Relaxed crystal structures

BaMnFeF7 (P21/c), relaxed in r2SCAN+U:
{"group": "P2_1/c", "cell": {"a": 5.513, "b": 10.99, "c": 9.16, "beta": 94.55}, "sites": [["Ba", "4e", 0.2277, 0.1678, 0.0411], ["Mn", "4e", 0.188, 0.5642, 0.1197], ["Fe", "4e", 0.3058, 0.6214, 0.7349], ["F", "4e", 0.013, 0.5185, 0.7176], ["F", "4e", 0.0988, 0.735, 0.2129], ["F", "4e", 0.1423, 0.1, 0.5076], ["F", "4e", 0.2871, 0.5961, 0.5235], ["F", "4e", 0.3433, 0.6471, 0.9429], ["F", "4e", 0.4056, 0.2151, 0.7841], ["F", "4e", 0.4922, 0.0296, 0.2531]]}

CaMnAlF7 (P2/m), relaxed in r2SCAN+U:
{"group": "P2/m", "cell": {"a": 7.203, "b": 3.582, "c": 6.438, "beta": 119.1}, "sites": [["Al", "1a", 0, 0, 0], ["Mn", "1d", 0.5, 0, 0], ["Ca", "1f", 0, 0.5, 0.5], ["F", "1b", 0, 0.5, 0], ["F", "2m", 0.2781, 0, 0.1147], ["F", "2m", 0.0384, 0, 0.3042], ["F", "2n", 0.335, 0.5, 0.7842]]}

CaMnAlF7 (P2/m), relaxed in r2SCAN+U:
{"group": "P2/m", "cell": {"a": 7.429, "b": 3.608, "c": 6.221, "beta": 120.89}, "sites": [["Al", "1a", 0, 0, 0], ["Ca", "1d", 0.5, 0, 0], ["Mn", "1f", 0, 0.5, 0.5], ["F", "1b", 0, 0.5, 0], ["F", "2m", 0.2741, 0, 0.1328], ["F", "2m", 0.0326, 0, 0.3145], ["F", "2n", 0.3118, 0.5, 0.7618]]}

CaMnAlF7 (P2/m), relaxed in PBEsol:
{"group": "P2/m", "cell": {"a": 7.399, "b": 3.616, "c": 6.235, "beta": 121.51}, "sites": [["Al", "1a", 0, 0, 0], ["Ca", "1d", 0.5, 0, 0], ["Mn", "1f", 0, 0.5, 0.5], ["F", "1b", 0, 0.5, 0], ["F", "2m", 0.2779, 0, 0.1352], ["F", "2m", 0.0348, 0, 0.317], ["F", "2n", 0.3105, 0.5, 0.7618]]}

CdMnAlF7 (P21/m), relaxed in r2SCAN+U:
{"group": "P2_1/m", "cell": {"a": 7.317, "b": 7.14, "c": 6.173, "beta": 120.56}, "sites": [["Al", "2a", 0, 0, 0], ["Cd", "2b", 0.5, 0, 0], ["Mn", "2e", 0.0115, 0.25, 0.4742], ["F", "2e", -0.0177, 0.25, 0.0393], ["F", "4f", 0.2775, 0.0197, 0.1367], ["F", "4f", 0.0322, 0.974, 0.3125], ["F", "2e", 0.3244, 0.25, 0.7466], ["F", "2e", 0.6906, 0.25, 0.2297]]}

CsMnGaF7 (C2), relaxed in r2SCAN+U:
{"group": "C2", "cell": {"a": 10.868, "b": 20.36, "c": 7.662, "beta": 135.29}, "sites": [["Cs", "2a", 0, 0.012, 0], ["Cs", "2a", 0, 0.4755, 0], ["Cs", "2b", 0, -0.0051, 0.5], ["Cs", "2b", 0, 0.4901, 0.5], ["Ga", "4c", 0.252, 0.1516, -0.0003], ["Ga", "4c", 0.2528, 0.1515, 0.5044], ["Mn", "4c", 0.2523, 0.3323, 0.0008], ["Mn", "4c", 0.2521, 0.332, 0.5037], ["F", "4c", 0.2791, 0.0627, 0.0048], ["F", "4c", 0.2798, 0.0626, 0.5535], ["F", "4c", 0.2063, 0.2408, -0.0131], ["F", "4c", 0.2094, 0.2406, 0.4234], ["F", "4c", 0.2868, 0.4216, 0.0157], ["F", "4c", 0.2794, 0.4213, 0.5599], ["F", "4c", 0.2446, 0.1638, 0.744], ["F", "4c", 0.2541, 0.1397, 0.2536], ["F", "4c", 0.4996, 0.1669, 0.2498], ["F", "4c", -0.0004, 0.137, 0.7492], ["F", "4c", 0.2947, 0.3171, 0.7789], ["F", "4c", 0.207, 0.3473, 0.2241], ["F", "4c", 0.4842, 0.3193, 0.2852], ["F", "4c", 0.0174, 0.3472, 0.72]]}

CsMnGaF7 (C2), relaxed in r2SCANh:
{"group": "C2", "cell": {"a": 10.841, "b": 20.33, "c": 7.643, "beta": 135.31}, "sites": [["Cs", "2a", 0, 0.012, 0], ["Cs", "2a", 0, 0.4761, 0], ["Cs", "2b", 0, -0.0051, 0.5], ["Cs", "2b", 0, 0.4896, 0.5], ["Ga", "4c", 0.2519, 0.1518, -0.0003], ["Ga", "4c", 0.2527, 0.1517, 0.5041], ["Mn", "4c", 0.2523, 0.3325, 0.0009], ["Mn", "4c", 0.252, 0.3322, 0.5035], ["F", "4c", 0.2781, 0.063, 0.0052], ["F", "4c", 0.2788, 0.0629, 0.551], ["F", "4c", 0.208, 0.2412, -0.0136], ["F", "4c", 0.2112, 0.241, 0.4274], ["F", "4c", 0.2861, 0.4213, 0.016], ["F", "4c", 0.2789, 0.4211, 0.5581], ["F", "4c", 0.2457, 0.1632, 0.7452], ["F", "4c", 0.2528, 0.1407, 0.2522], ["F", "4c", 0.4997, 0.1664, 0.2505], ["F", "4c", -0.0005, 0.1379, 0.7487], ["F", "4c", 0.2947, 0.3179, 0.7781], ["F", "4c", 0.2065, 0.3468, 0.2243], ["F", "4c", 0.4834, 0.3198, 0.2844], ["F", "4c", 0.0181, 0.3469, 0.7208]]}

CsMnCrF7 (C2), relaxed in r2SCAN+U:
{"group": "C2", "cell": {"a": 10.879, "b": 20.459, "c": 7.665, "beta": 135.25}, "sites": [["Cs", "2a", 0, 0.012, 0], ["Cs", "2a", 0, 0.4759, 0], ["Cs", "2b", 0, -0.0079, 0.5], ["Cs", "2b", 0, 0.491, 0.5], ["Cr", "4c", 0.2509, 0.1529, -0.0009], ["Cr", "4c", 0.2517, 0.1528, 0.5026], ["Mn", "4c", 0.2519, 0.3339, 0.0001], ["Mn", "4c", 0.2521, 0.3335, 0.5038], ["F", "4c", 0.2796, 0.0634, 0.0008], ["F", "4c", 0.2798, 0.0633, 0.5585], ["F", "4c", 0.2037, 0.244, -0.0091], ["F", "4c", 0.2078, 0.2438, 0.4143], ["F", "4c", 0.2878, 0.4227, 0.0125], ["F", "4c", 0.2805, 0.4222, 0.5663], ["F", "4c", 0.2273, 0.1655, 0.7266], ["F", "4c", 0.2701, 0.1383, 0.2697], ["F", "4c", 0.4995, 0.1683, 0.2339], ["F", "4c", -0.0003, 0.1365, 0.7643], ["F", "4c", 0.2909, 0.3164, 0.7749], ["F", "4c", 0.2118, 0.3514, 0.2291], ["F", "4c", 0.484, 0.3206, 0.2823], ["F", "4c", 0.0171, 0.3497, 0.7219]]}
